Relaxed structures from a DFT study of a Si vacancy near the interface of Si3N4 on Si(001)

They can include metastable forms and reference structures, such as a clean host or a free molecule. Learned potentials proposed many of the starting structures, and made any amorphous part.

A periodic cell (H18N72Si162, charge -1, net moment 1 μB), relaxed in HSE06:
252
Lattice="11.5491 0 0 0 11.5491 0 0.5542 0.4135 28.1478" pbc="T T T"
H 7.212 2.539 0.002
N 6.871 3.504 0.048
Si 6.558 8.912 0.049
N 11.408 4.979 0.128
N 6.536 10.599 0.131
H 0.102 5.945 0.305
N 4.048 3.916 0.478
N 4.151 0.19 0.584
Si 9.705 0.404 0.851
Si 9.924 4.514 1.005
Si 9.72 8.433 0.976
Si 2.494 3.437 1.165
Si 5.648 3.77 1.233
Si 2.546 11.49 1.258
Si 2.828 7.684 1.375
Si 5.634 11.373 1.431
Si 5.22 7.79 1.575
Si 9.964 2.323 2.26
Si 2.139 5.622 2.385
Si 9.777 6.349 2.404
Si 5.891 5.767 2.545
Si 9.64 10.127 2.541
Si 5.987 1.879 2.597
Si 2.18 9.601 2.613
Si 2.276 1.776 2.726
Si 5.71 9.634 2.957
Si 0.196 6.006 3.739
Si 0.213 2.105 3.826
Si 8.026 2.112 3.764
Si 7.879 6.003 3.81
Si 0.126 9.802 3.827
Si 3.976 5.72 3.932
Si 7.81 9.766 4.005
Si 4.149 1.889 4.09
Si 3.845 9.671 4.273
Si 0.175 0.166 5.222
Si 7.923 4.035 5.159
Si 0.203 4.068 5.158
Si 0.221 7.839 5.23
Si 7.895 0.205 5.252
Si 7.815 7.801 5.325
Si 4.057 3.879 5.355
Si 3.955 7.632 5.386
Si 4.01 11.623 5.525
Si 9.834 4.029 6.54
Si 9.814 0.143 6.624
Si 2.081 3.995 6.634
Si 6.022 3.997 6.629
Si 9.815 7.826 6.57
Si 2.02 0.122 6.725
Si 6.016 0.102 6.718
Si 5.891 7.68 6.739
Si 2.08 7.679 6.762
Si 9.817 2.122 7.934
Si 9.824 5.932 7.942
Si 2.03 2.092 8.005
Si 5.999 2.082 7.992
Si 2.079 9.677 8.011
Si 5.964 9.667 8.012
Si 9.81 9.735 7.973
Si 2.203 5.76 8.214
Si 5.854 5.77 8.197
Si 4.018 2.018 9.247
Si 7.922 2.144 9.338
Si 7.909 5.924 9.314
Si 11.709 5.906 9.345
Si 4.019 9.611 9.349
Si 11.682 2.148 9.374
Si 7.887 9.712 9.362
Si 11.718 9.718 9.376
Si 4.051 5.39 9.966
Si 7.891 0.173 10.607
Si 11.716 0.166 10.63
Si 4.015 11.634 10.583
Si 7.893 4.073 10.733
Si 11.708 4.069 10.769
Si 4.018 7.669 10.78
Si 7.871 7.795 10.756
Si 11.733 7.794 10.764
Si 5.763 4.285 11.747
Si 2.258 4.276 11.828
Si 2.112 0.252 11.946
Si 5.936 0.267 11.907
Si 9.797 11.68 11.972
Si 9.796 4.075 12.104
Si 9.797 7.785 12.118
Si 5.925 7.866 12.136
Si 2.114 7.861 12.159
Si 5.805 2.296 13.13
Si 2.193 2.273 13.182
Si 9.797 2.075 13.269
Si 2.069 9.908 13.325
Si 5.978 9.925 13.277
Si 9.793 9.769 13.355
Si 5.881 5.917 13.514
Si 2.118 5.933 13.567
Si 9.797 5.925 13.602
Si 7.78 2.103 14.434
Si 11.78 2.096 14.508
Si 4.043 10.053 14.563
Si 4.014 2.26 14.703
Si 7.857 9.779 14.675
Si 11.71 9.812 14.707
Si 7.793 5.864 14.905
Si 11.763 5.947 14.98
Si 4.017 5.942 15.066
Si 7.819 0.247 15.862
Si 4.11 8.233 15.946
Si 11.671 0.241 15.961
Si 4.01 0.344 16.07
Si 7.854 3.763 16.056
Si 11.723 3.814 16.076
Si 7.757 7.894 16.129
Si 11.837 8.007 16.234
Si 3.994 3.834 16.526
H 9.598 9.827 17.127
Si 9.687 0.715 17.215
Si 9.796 3.174 17.25
Si 9.734 8.334 17.286
Si 2.001 0.269 17.37
Si 5.889 8.559 17.44
Si 2.357 8.701 17.378
Si 6.018 11.744 17.351
Si 6.162 3.24 17.63
Si 1.815 3.331 17.711
N 6.064 10.17 18.133
N 2.12 10.275 18.235
N 6.266 1.575 18.447
N 1.644 1.663 18.463
N 2.771 7.455 18.539
N 5.641 7.42 18.737
H 6.385 6.736 18.823
H 6.801 10.136 18.844
N 9.809 4.001 18.856
N 6.65 4.347 18.941
N 1.34 4.534 18.936
H 11.583 7.209 18.878
Si 9.944 11.161 19.34
N 4.021 5.117 19.436
Si 4.175 6.853 19.402
N 11.148 9.896 19.402
Si 1.356 7.353 19.521
Si 9.839 8.721 19.597
Si 8.23 4.073 19.656
Si 11.334 4.248 19.747
Si 1.257 10.167 19.764
Si 0.799 1.378 20.018
N 8.779 10.086 20.104
N 10.688 0.879 20.158
Si 6.414 1.709 20.204
Si 5.376 4.319 20.186
H 10.068 1.66 20.338
Si 2.471 4.912 20.255
N 1.636 8.751 20.536
N 7.829 2.631 20.601
N 0.511 2.927 20.647
N 5.113 2.725 20.711
N 1.738 6.35 20.804
N 1.603 11.549 20.792
H 4.007 10.252 20.883
N 9.316 7.772 20.979
H 6.163 8.719 20.996
N 8.401 5.053 21.076
N 4.15 7.181 21.182
N 10.953 5.06 21.264
N 6 0.582 21.502
Si 2.572 7.734 21.518
H 6.52 5.806 21.607
Si 8.376 9.235 21.583
N 5.781 5.12 21.663
Si 9.602 6.155 21.677
N 6.647 9.252 21.714
N 3.086 4.39 21.808
N 4.001 10.413 21.89
Si 11.255 3.479 22.034
Si 8.317 3.59 21.979
Si 4.896 1.803 22.16
Si 4.28 5.712 22.208
Si 2.658 11.486 22.221
Si 5.717 10.591 22.287
N 3.18 1.585 22.358
N 9.791 2.76 22.365
H 11.598 8.722 22.465
Si 2.509 3.115 22.827
H 11.027 11.552 22.821
N 11.31 7.948 23.049
N 2.407 8.079 23.108
N 0.827 3.046 23.213
N 8.98 9.542 23.223
N 9.277 6.419 23.412
N 8.012 3.803 23.692
N 5.443 2.018 23.827
Si 9.818 8.082 23.822
N 2.093 10.846 23.797
N 10.891 11.52 23.829
N 8.23 0.939 23.876
Si 9.118 2.407 23.891
N 4.219 5.937 23.92
Si 1.11 7.424 23.937
N 6.066 10.814 24.004
N 1.367 5.785 24.12
H 4.423 7.92 24.244
Si 9.23 11.071 24.192
Si 2.665 9.256 24.303
N 3.082 3.515 24.375
Si 6.595 0.871 24.459
Si 8.396 5.316 24.476
H 0.61 5.276 24.564
N 4.297 8.826 24.684
Si 12.002 2.743 24.84
Si 2.835 5.188 24.76
Si 0.801 11.537 24.784
N 7.041 6.273 24.897
Si 5.489 5.622 25.025
N 10.293 2.518 25.055
Si 4.461 2.773 25.076
N 1.403 8.444 25.316
Si 5.562 9.759 25.285
N 1.299 1.479 25.543
N 10.097 8.394 25.546
N 5.229 4.121 25.794
N 11.954 4.071 25.919
N 8.8 10.816 25.863
N 9.118 4.874 26.012
N 6.581 0.987 26.204
Si 10.31 3.711 26.25
N 11.89 10.712 26.159
N 3.928 1.706 26.324
N 6.984 8.814 26.288
Si 11.659 9.036 26.257
Si 8.818 9.205 26.361
N 2.818 5.312 26.503
Si 6.771 7.049 26.452
N 4.755 10.559 26.523
N 5.194 6.494 26.574
Si 5.042 0.608 27.015
Si 2.312 1.693 26.957
H 4.045 10.013 26.989
Si 4.445 5.037 27.083
Si 7.998 11.905 27.056
Si 1.425 4.545 27.182
H 10.225 3.206 27.621
Si 8.589 5.057 27.688
N 7.791 6.556 27.698
Si 11.993 11.052 27.844
N 9.037 1.269 27.943
N 2.074 3.155 27.954
N 11.595 9.229 28.023
N 2.032 11.861 28.014
H 8.383 7.286 28.081
H 2.995 8.277 28.093
N 8.843 8.973 28.069

A periodic cell (H18N72Si162, charge -2), relaxed in HSE06:
252
Lattice="11.5491 0 0 0 11.5491 0 0.5542 0.4135 28.1478" pbc="T T T"
H 7.208 2.54 0.002
N 6.866 3.505 0.045
N 11.398 4.981 0.122
Si 6.556 8.912 0.059
N 6.53 10.599 0.129
H 0.115 5.933 0.334
N 4.046 3.915 0.479
N 4.147 0.185 0.584
Si 9.7 0.398 0.855
Si 9.92 4.511 1.012
Si 9.717 8.429 0.981
Si 2.491 3.439 1.173
Si 5.647 3.77 1.238
Si 2.542 11.489 1.264
Si 2.825 7.686 1.376
Si 5.63 11.373 1.436
Si 5.218 7.787 1.579
Si 9.961 2.314 2.259
Si 2.138 5.625 2.391
Si 9.773 6.351 2.406
Si 9.636 10.12 2.547
Si 5.984 1.877 2.601
Si 5.89 5.765 2.551
Si 2.177 9.599 2.621
Si 2.273 1.774 2.729
Si 5.709 9.632 2.962
Si 0.19 6.007 3.742
Si 0.205 2.096 3.825
Si 8.026 2.103 3.763
Si 7.877 6.003 3.816
Si 0.122 9.798 3.837
Si 3.975 5.714 3.938
Si 7.807 9.759 4.017
Si 4.146 1.883 4.095
Si 3.845 9.661 4.28
Si 0.193 4.061 5.146
Si 0.176 0.162 5.232
Si 7.924 4.027 5.15
Si 0.222 7.834 5.244
Si 7.885 0.201 5.262
Si 7.8 7.793 5.346
Si 4.053 3.874 5.36
Si 3.951 7.622 5.399
Si 4.008 11.613 5.529
Si 9.83 4.026 6.537
Si 9.81 0.145 6.63
Si 2.058 3.982 6.619
Si 6.034 3.976 6.618
Si 9.809 7.822 6.579
Si 2.02 0.121 6.734
Si 6.009 0.1 6.731
Si 2.081 7.659 6.785
Si 5.874 7.65 6.773
Si 9.813 2.127 7.943
Si 2.077 2.087 8.005
Si 5.946 2.075 7.999
Si 9.815 5.926 7.951
Si 2.095 9.672 8.018
Si 5.944 9.659 8.022
Si 9.807 9.736 7.981
Si 2.218 5.721 8.218
Si 5.822 5.711 8.217
Si 7.894 2.152 9.323
Si 4.013 2.363 9.336
Si 7.89 5.918 9.308
Si 11.715 5.905 9.329
Si 11.705 2.156 9.353
Si 4.018 9.653 9.39
Si 7.877 9.715 9.364
Si 11.725 9.723 9.375
Si 4.033 5.076 10.038
Si 4.016 0.235 10.518
Si 7.884 0.185 10.602
Si 11.724 0.181 10.624
Si 7.882 4.075 10.738
Si 4.019 7.581 10.722
Si 11.724 4.074 10.761
Si 7.86 7.792 10.753
Si 11.743 7.792 10.758
Si 5.764 4.294 11.803
Si 2.134 0.272 11.925
Si 5.918 0.287 11.889
Si 2.27 4.292 11.854
Si 9.799 11.689 11.959
Si 9.803 4.079 12.093
Si 9.798 7.788 12.104
Si 2.143 7.866 12.135
Si 5.898 7.867 12.116
Si 5.819 2.295 13.147
Si 2.2 2.276 13.185
Si 5.971 9.932 13.249
Si 9.804 2.081 13.265
Si 9.796 9.775 13.342
Si 2.082 9.917 13.298
Si 5.899 5.939 13.533
Si 9.803 5.931 13.596
Si 2.122 5.956 13.573
Si 7.791 2.109 14.441
Si 11.786 2.108 14.508
Si 4.047 10.06 14.553
Si 4.021 2.263 14.709
Si 7.853 9.791 14.655
Si 11.721 9.825 14.686
Si 7.806 5.881 14.914
Si 11.767 5.959 14.98
Si 4.024 5.957 15.068
Si 7.825 0.25 15.861
Si 4.114 8.246 15.945
Si 11.678 0.247 15.954
Si 4.014 0.346 16.069
Si 7.861 3.774 16.059
Si 11.724 3.825 16.076
Si 7.764 7.913 16.128
Si 11.841 8.023 16.226
Si 3.997 3.843 16.524
H 9.606 9.845 17.139
Si 9.693 0.72 17.212
Si 9.8 3.179 17.252
Si 9.74 8.351 17.281
Si 6.021 11.749 17.349
Si 2.005 0.274 17.368
Si 5.893 8.569 17.44
Si 2.36 8.71 17.375
Si 6.164 3.247 17.627
Si 1.818 3.337 17.708
N 6.069 10.179 18.14
N 2.123 10.283 18.238
N 6.267 1.582 18.449
N 1.645 1.668 18.465
N 2.775 7.464 18.541
N 5.646 7.429 18.741
H 6.385 6.739 18.817
H 6.816 10.146 18.84
N 9.812 4.006 18.862
N 6.652 4.354 18.944
N 1.343 4.54 18.939
H 11.586 7.218 18.877
Si 9.947 11.167 19.337
N 4.024 5.125 19.441
Si 4.178 6.861 19.403
N 11.15 9.902 19.409
Si 1.36 7.361 19.52
Si 9.842 8.726 19.593
Si 8.232 4.078 19.656
Si 11.337 4.253 19.748
Si 1.26 10.173 19.764
Si 0.801 1.383 20.016
N 8.782 10.091 20.103
N 10.689 0.882 20.164
Si 6.414 1.715 20.201
Si 5.378 4.325 20.186
H 10.071 1.665 20.334
Si 2.473 4.919 20.254
N 1.639 8.757 20.539
N 7.829 2.636 20.603
N 0.512 2.931 20.648
N 5.114 2.731 20.714
N 1.739 6.356 20.803
N 1.605 11.554 20.794
H 4.008 10.257 20.883
N 9.318 7.777 20.979
H 6.169 8.733 20.984
N 8.402 5.057 21.078
N 4.151 7.186 21.186
N 10.955 5.065 21.267
N 6 0.587 21.502
Si 2.573 7.738 21.519
H 6.519 5.812 21.61
Si 8.379 9.24 21.58
N 5.782 5.124 21.667
Si 9.603 6.159 21.678
N 6.649 9.258 21.711
N 3.085 4.395 21.81
N 4.003 10.418 21.89
Si 11.255 3.483 22.034
Si 8.317 3.594 21.979
Si 4.898 1.808 22.16
Si 4.279 5.716 22.209
Si 2.658 11.49 22.221
Si 5.718 10.595 22.286
N 3.182 1.589 22.359
N 9.792 2.764 22.366
H 11.598 8.722 22.465
Si 2.509 3.119 22.827
H 11.025 11.555 22.822
N 11.309 7.949 23.051
N 2.406 8.081 23.11
N 0.827 3.048 23.214
N 8.98 9.544 23.223
N 9.276 6.422 23.413
N 8.011 3.805 23.692
N 5.443 2.02 23.829
Si 9.817 8.084 23.823
N 2.093 10.848 23.798
N 10.89 11.521 23.829
N 8.229 0.941 23.876
Si 9.118 2.409 23.891
N 4.218 5.939 23.922
Si 1.11 7.426 23.939
N 6.066 10.815 24.003
N 1.366 5.788 24.124
H 4.423 7.92 24.242
Si 9.228 11.072 24.193
Si 2.665 9.258 24.305
N 3.082 3.517 24.376
Si 6.594 0.872 24.461
Si 8.395 5.317 24.478
H 0.61 5.279 24.572
N 4.298 8.826 24.681
Si 12.002 2.745 24.841
Si 2.834 5.19 24.763
Si 0.8 11.538 24.786
N 7.039 6.273 24.897
Si 5.487 5.623 25.028
N 10.294 2.519 25.053
Si 4.459 2.773 25.079
N 1.402 8.447 25.317
Si 5.564 9.758 25.285
N 1.299 1.48 25.543
N 10.095 8.395 25.547
N 5.226 4.122 25.796
N 11.954 4.072 25.92
N 8.795 10.814 25.861
N 9.117 4.873 26.012
N 6.578 0.987 26.205
N 11.888 10.713 26.16
N 3.927 1.704 26.324
Si 10.309 3.711 26.251
N 6.981 8.813 26.284
Si 11.657 9.037 26.261
Si 8.813 9.204 26.363
N 2.816 5.314 26.505
Si 6.77 7.05 26.453
N 4.75 10.56 26.517
N 5.192 6.494 26.574
Si 5.039 0.606 27.018
Si 2.31 1.693 26.962
H 4.054 10.008 26.998
Si 4.443 5.037 27.088
Si 7.995 11.903 27.058
Si 1.423 4.545 27.186
H 10.223 3.2 27.62
Si 8.588 5.056 27.692
N 7.794 6.556 27.693
Si 11.989 11.052 27.848
N 9.037 1.265 27.938
N 2.074 3.155 27.954
N 11.591 9.229 28.023
N 2.03 11.86 28.014
H 8.379 7.286 28.087
H 2.997 8.281 28.093
N 8.84 8.974 28.069

A periodic cell (H18N72Si162, charge -2), relaxed in HSE06:
252
Lattice="11.5491 0 0 0 11.5491 0 0.5542 0.4135 28.1478" pbc="T T T"
H 7.203 2.592 0.01
N 6.868 3.56 0.052
N 11.411 5.035 0.1
Si 6.557 8.968 0.06
N 6.543 10.657 0.13
H 0.136 5.987 0.303
N 4.048 3.97 0.474
N 4.159 0.246 0.583
Si 9.708 0.481 0.841
Si 9.932 4.581 0.996
Si 9.715 8.494 0.988
Si 2.493 3.499 1.164
Si 5.647 3.838 1.239
Si 2.552 11.558 1.264
Si 2.825 7.768 1.386
Si 5.644 11.445 1.434
Si 5.218 7.865 1.591
Si 9.966 2.422 2.267
Si 2.139 5.701 2.386
Si 9.777 6.413 2.397
Si 9.633 10.231 2.51
Si 5.984 1.961 2.613
Si 5.89 5.839 2.55
Si 2.179 9.689 2.623
Si 2.28 1.855 2.736
Si 5.721 9.719 2.962
Si 0.195 6.103 3.738
Si 0.225 2.233 3.84
Si 8.019 2.235 3.779
Si 7.881 6.093 3.809
Si 0.109 9.939 3.806
Si 3.974 5.822 3.939
Si 7.827 9.899 3.995
Si 4.148 2.003 4.113
Si 3.852 9.784 4.27
Si 0.173 0.295 5.223
Si 0.239 4.196 5.204
Si 7.894 4.154 5.202
Si 0.183 7.974 5.178
Si 7.891 0.334 5.258
Si 7.845 7.927 5.279
Si 4.055 4.004 5.39
Si 3.954 7.75 5.376
Si 4.011 0.182 5.534
Si 9.837 4.089 6.539
Si 9.813 0.213 6.626
Si 9.814 7.887 6.57
Si 2.016 0.292 6.723
Si 6.018 0.267 6.724
Si 2.127 4.217 6.73
Si 5.98 4.203 6.716
Si 2.021 7.907 6.677
Si 5.938 7.885 6.664
Si 9.814 2.18 7.945
Si 9.823 5.967 7.945
Si 2.062 2.25 8.027
Si 5.959 2.237 8.02
Si 5.935 9.83 7.989
Si 9.809 9.791 7.973
Si 2.109 9.851 7.991
Si 2.207 6.147 8.227
Si 5.825 6.114 8.212
Si 7.905 2.17 9.34
Si 7.897 5.97 9.302
Si 11.712 5.963 9.342
Si 4.022 9.619 9.348
Si 7.867 9.736 9.337
Si 11.695 2.174 9.372
Si 4.01 2.293 9.363
Si 0.188 9.745 9.352
Si 4.018 6.714 10.038
Si 4.014 0.165 10.51
Si 7.882 0.177 10.6
Si 11.722 0.173 10.624
Si 7.87 4.089 10.726
Si 3.998 4.314 10.717
Si 7.87 7.804 10.748
Si 11.726 4.085 10.757
Si 11.724 7.814 10.769
Si 5.759 7.595 11.837
Si 2.271 7.616 11.88
Si 2.135 11.686 11.921
Si 5.913 11.7 11.884
Si 9.796 11.66 11.956
Si 2.125 4.039 12.117
Si 5.9 4.035 12.06
Si 9.795 4.069 12.091
Si 9.789 7.781 12.107
Si 5.891 9.687 13.092
Si 2.133 9.682 13.159
Si 2.148 2.035 13.324
Si 9.803 2.045 13.257
Si 5.875 2.052 13.285
Si 9.786 9.742 13.347
Si 5.892 5.873 13.537
Si 2.114 5.901 13.582
Si 9.797 5.909 13.596
Si 7.843 1.979 14.509
Si 4.039 9.94 14.489
Si 11.734 1.986 14.572
Si 7.786 9.662 14.575
Si 11.762 9.704 14.618
Si 4.023 2.142 14.766
Si 7.803 5.811 14.915
Si 11.758 5.89 14.985
Si 4.017 5.881 15.073
Si 4.112 8.177 15.943
Si 7.814 11.651 15.865
Si 11.669 11.658 15.957
Si 7.864 3.698 16.065
Si 11.713 3.75 16.086
Si 7.762 7.841 16.119
Si 4.011 11.76 16.072
Si 11.838 7.953 16.219
Si 3.994 3.769 16.537
H 9.607 9.787 17.119
Si 9.684 0.599 17.208
Si 9.794 3.088 17.262
Si 9.737 8.294 17.274
Si 5.896 8.502 17.437
Si 2.353 8.656 17.373
Si 6.019 11.665 17.362
Si 1.993 11.752 17.367
Si 6.164 3.18 17.626
Si 1.814 3.279 17.71
N 6.071 10.101 18.161
N 2.112 10.221 18.248
N 6.27 1.515 18.448
N 1.634 1.608 18.457
N 2.769 7.42 18.545
N 5.65 7.358 18.731
H 6.359 6.632 18.765
N 9.81 3.941 18.861
N 6.652 4.302 18.933
N 1.345 4.492 18.938
H 11.586 7.178 18.885
H 6.822 10.063 18.857
Si 9.94 11.122 19.347
N 4.021 5.087 19.433
Si 4.175 6.82 19.399
N 11.142 9.858 19.427
Si 1.358 7.323 19.53
Si 9.829 8.688 19.592
Si 8.232 4.036 19.654
Si 11.335 4.21 19.741
Si 1.253 10.129 19.774
Si 0.792 1.341 20.015
N 8.766 10.054 20.102
N 10.679 0.845 20.165
Si 6.413 1.675 20.201
Si 5.376 4.286 20.174
H 10.061 1.629 20.337
Si 2.474 4.882 20.251
N 1.636 8.717 20.549
N 7.823 2.604 20.611
N 0.508 2.89 20.649
N 5.107 2.694 20.697
N 1.743 6.318 20.811
N 1.6 11.518 20.796
H 4.006 10.224 20.893
N 9.312 7.75 20.983
H 6.154 8.691 21.024
N 8.403 5.03 21.068
N 4.153 7.159 21.179
N 10.954 5.037 21.253
N 5.999 0.564 21.51
Si 2.575 7.705 21.528
H 6.53 5.771 21.587
Si 8.373 9.216 21.586
N 5.787 5.09 21.65
Si 9.602 6.134 21.673
N 6.644 9.234 21.732
N 3.096 4.367 21.805
N 4.002 10.399 21.897
Si 11.255 3.462 22.03
Si 8.312 3.574 21.981
Si 4.894 1.791 22.156
Si 4.291 5.691 22.197
Si 2.657 11.472 22.22
Si 5.716 10.578 22.297
N 3.178 1.572 22.361
N 9.79 2.753 22.372
H 11.602 8.73 22.469
Si 2.511 3.105 22.829
H 11.031 11.564 22.819
N 11.314 7.957 23.056
N 2.415 8.08 23.116
N 0.828 3.047 23.214
N 8.983 9.544 23.223
N 9.288 6.416 23.41
N 8.014 3.808 23.695
N 5.446 2.029 23.818
Si 9.822 8.086 23.826
N 2.094 10.849 23.8
N 10.895 11.533 23.827
N 8.231 0.946 23.871
Si 9.12 2.413 23.901
N 4.23 5.94 23.905
Si 1.113 7.433 23.944
N 6.065 10.822 24.009
N 1.373 5.792 24.107
Si 9.234 11.081 24.189
H 4.43 7.937 24.255
Si 2.666 9.261 24.31
N 3.087 3.523 24.371
Si 6.595 0.881 24.453
H 0.618 5.277 24.549
Si 8.399 5.324 24.476
Si 2.843 5.198 24.745
N 4.298 8.841 24.698
Si 12.001 2.758 24.842
Si 0.808 11.555 24.783
N 7.049 6.294 24.889
Si 5.498 5.642 25.017
N 10.293 2.531 25.065
Si 4.471 2.791 25.071
N 1.4 8.455 25.323
Si 5.563 9.777 25.298
N 1.307 1.5 25.539
N 10.097 8.416 25.551
N 5.235 4.143 25.788
N 11.956 4.093 25.911
N 8.808 10.842 25.863
N 9.118 4.889 26.012
N 6.584 1.014 26.194
N 11.904 10.736 26.16
N 3.935 1.73 26.318
Si 10.313 3.731 26.256
N 6.981 8.846 26.285
Si 11.661 9.062 26.267
Si 6.774 7.081 26.442
Si 8.817 9.233 26.366
N 2.824 5.341 26.484
N 4.757 10.586 26.532
N 5.198 6.521 26.556
Si 8.008 0.399 27.05
Si 5.049 0.638 27.017
Si 2.319 1.73 26.956
H 4.049 10.046 27.007
Si 4.448 5.067 27.073
Si 1.429 4.582 27.17
H 10.253 3.253 27.637
Si 8.595 5.1 27.689
N 7.8 6.599 27.683
Si 11.997 11.101 27.844
N 9.044 1.331 27.917
N 2.083 3.199 27.946
N 11.591 9.276 28.03
N 2.04 11.907 28.016
H 8.374 7.333 28.083
H 3.004 8.367 28.102
N 8.838 9.017 28.073
